Relaxed surfaces of Ta2NbBi (P4/nmm)

Miller indices refer to the conventional cell with roughly a = 3.3 Å, c = 14.6 Å. A slab's termination, or an adsorbate's site, needn't be the most stable one. Unless it was free, the lattice is the bulk crystal's, which may come from another functional.

A (001) slab (2 Bi, 2 Nb and 4 Ta atoms), relaxed in RPBE:
8
Lattice="3.4313 0 0 0 3.4313 0 0 0 26.3958" pbc="T T F"
Bi 2.573 2.573 7.408
Nb 0.858 0.858 9.272
Ta 2.573 2.573 10.769
Ta 0.858 0.858 12.372
Ta 2.573 2.573 14.024
Ta 0.858 0.858 15.627
Nb 2.573 2.573 17.124
Bi 0.858 0.858 18.988

A (001) slab with H added as an adsorbate (8 Bi, 1 H, 8 Nb and 16 Ta atoms), relaxed in RPBE with the first 20 atoms held:
33
Lattice="6.8625 0 0 0 6.8625 0 0 0 26.3958" pbc="T T F"
Bi 2.573 2.573 6.158
Bi 6.005 2.573 6.158
Bi 2.573 6.005 6.158
Bi 6.005 6.005 6.158
Nb 0.858 0.858 8.022
Nb 4.289 0.858 8.022
Nb 0.858 4.289 8.022
Nb 4.289 4.289 8.022
Ta 2.573 2.573 9.519
Ta 6.005 2.573 9.519
Ta 2.573 6.005 9.519
Ta 6.005 6.005 9.519
Ta 0.858 0.858 11.122
Ta 4.289 0.858 11.122
Ta 0.858 4.289 11.122
Ta 4.289 4.289 11.122
Ta 2.573 2.573 12.774
Ta 6.005 2.573 12.774
Ta 2.573 6.005 12.774
Ta 6.005 6.005 12.774
Ta 0.851 0.864 14.37
Ta 4.296 0.864 14.369
Ta 0.851 4.283 14.37
Ta 4.296 4.283 14.369
Nb 2.574 6.005 15.773
Nb 2.574 2.573 15.878
Nb 6.005 6.005 15.878
Nb 6.005 2.573 15.964
Bi 0.903 0.813 17.773
Bi 4.245 0.814 17.771
H 6.019 2.573 17.8
Bi 0.903 4.334 17.773
Bi 4.245 4.333 17.771
